Relaxed surfaces of TaTi2N3 (Immm)

Miller indices refer to the conventional cell with roughly a = 3.0 Å, b = 9.1 Å, c = 4.3 Å. A slab's termination, or an adsorbate's site, needn't be the most stable one. Unless it was free, the lattice is the bulk crystal's, which may come from another functional.

A (130) slab (15 N, 5 Ta and 10 Ti atoms), relaxed in r2SCAN:
30
Lattice="4.2867 0 0 -2.1433 6.4456 0 0 0 23.5312" pbc="T T F"
N 0 2.152 7.333
N 2.143 4.296 7.39
N 0 6.427 7.392
Ti 0 0.049 7.621
Ti 2.143 2.072 7.612
Ta 0 4.3 7.604
Ti 2.143 0.019 9.605
Ta 0 2.149 9.588
N 0 4.332 9.633
Ti 2.143 4.268 9.608
N 2.143 6.41 9.622
N 2.143 2.142 9.669
Ti 0 4.295 11.732
Ta 0 0 11.766
N 2.143 0 11.766
N 0 2.165 11.777
Ti 2.143 2.151 11.799
N 2.143 4.28 11.755
N 0 0.036 13.909
N 2.143 2.114 13.898
Ti 0 2.177 13.923
N 0 4.303 13.862
Ta 2.143 4.297 13.943
Ti 0 6.427 13.926
Ta 2.143 2.146 15.927
Ti 0 4.374 15.919
Ti 2.143 6.397 15.91
N 2.143 0.018 16.139
N 0 2.15 16.141
N 2.143 4.293 16.198

A (001) slab (15 N, 5 Ta and 10 Ti atoms), relaxed in r2SCAN:
30
Lattice="3.0366 0 0 0 9.1211 0 0 0 23.4733" pbc="T T F"
N 0 3.039 7.322
N 0 6.082 7.322
N 0 0 7.385
Ti 1.518 1.524 7.575
Ta 1.518 4.561 7.604
Ti 1.518 7.597 7.575
Ta 0 0 9.582
N 1.518 1.546 9.609
Ti 0 3.005 9.569
N 1.518 4.561 9.619
Ti 0 6.116 9.569
N 1.518 7.575 9.609
N 0 0 11.737
Ti 1.518 1.541 11.737
N 0 3.013 11.737
Ta 1.518 4.561 11.737
N 0 6.108 11.737
Ti 1.518 7.58 11.737
Ta 0 0 13.892
N 1.518 1.546 13.865
Ti 0 3.005 13.905
N 1.518 4.561 13.855
Ti 0 6.116 13.905
N 1.518 7.575 13.865
Ti 1.518 1.524 15.898
Ta 1.518 4.561 15.869
Ti 1.518 7.597 15.898
N 0 0 16.089
N 0 3.039 16.152
N 0 6.082 16.152

A (150) slab (21 N, 7 Ta and 14 Ti atoms), relaxed in r2SCAN:
42
Lattice="4.2867 0 0 -2.1433 8.8561 0 0 0 25.3699" pbc="T T F"
N 0.001 5.914 7.444
Ti 2.143 6.002 7.643
N 2.144 7.949 7.916
Ta 0.001 7.891 8.19
N 2.144 1.102 8.468
Ti 0.001 1.054 8.712
N 0 3.089 8.905
Ti 2.144 2.987 9.176
Ta 0.001 5.064 9.445
N 2.144 5.164 9.474
N 0 7.292 10.105
Ti 2.144 7.259 10.072
N 0 0.491 10.619
Ti 2.144 0.548 10.635
Ta 0 2.642 11.121
N 2.143 2.611 11.18
Ti 2.143 4.722 11.554
N 0 4.718 11.664
Ti -0.001 6.778 12.112
N 2.143 6.758 12.134
Ta 0 0 12.685
N 2.143 0 12.685
N 0 2.098 13.236
Ti 2.144 2.079 13.258
N 2.144 4.138 13.706
Ti 0.001 4.134 13.816
N 0 6.245 14.19
Ta 2.143 6.214 14.249
Ti -0.001 8.308 14.735
N 2.143 8.365 14.751
Ti 0 1.597 15.298
N 2.144 1.564 15.265
N 0 3.692 15.896
Ta 2.143 3.792 15.925
Ti -0.001 5.869 16.194
N 2.143 5.768 16.465
Ti 2.142 7.802 16.658
N 0 7.754 16.901
Ta 2.143 0.965 17.18
N -0.001 0.907 17.454
Ti 0 2.854 17.727
N 2.142 2.942 17.926
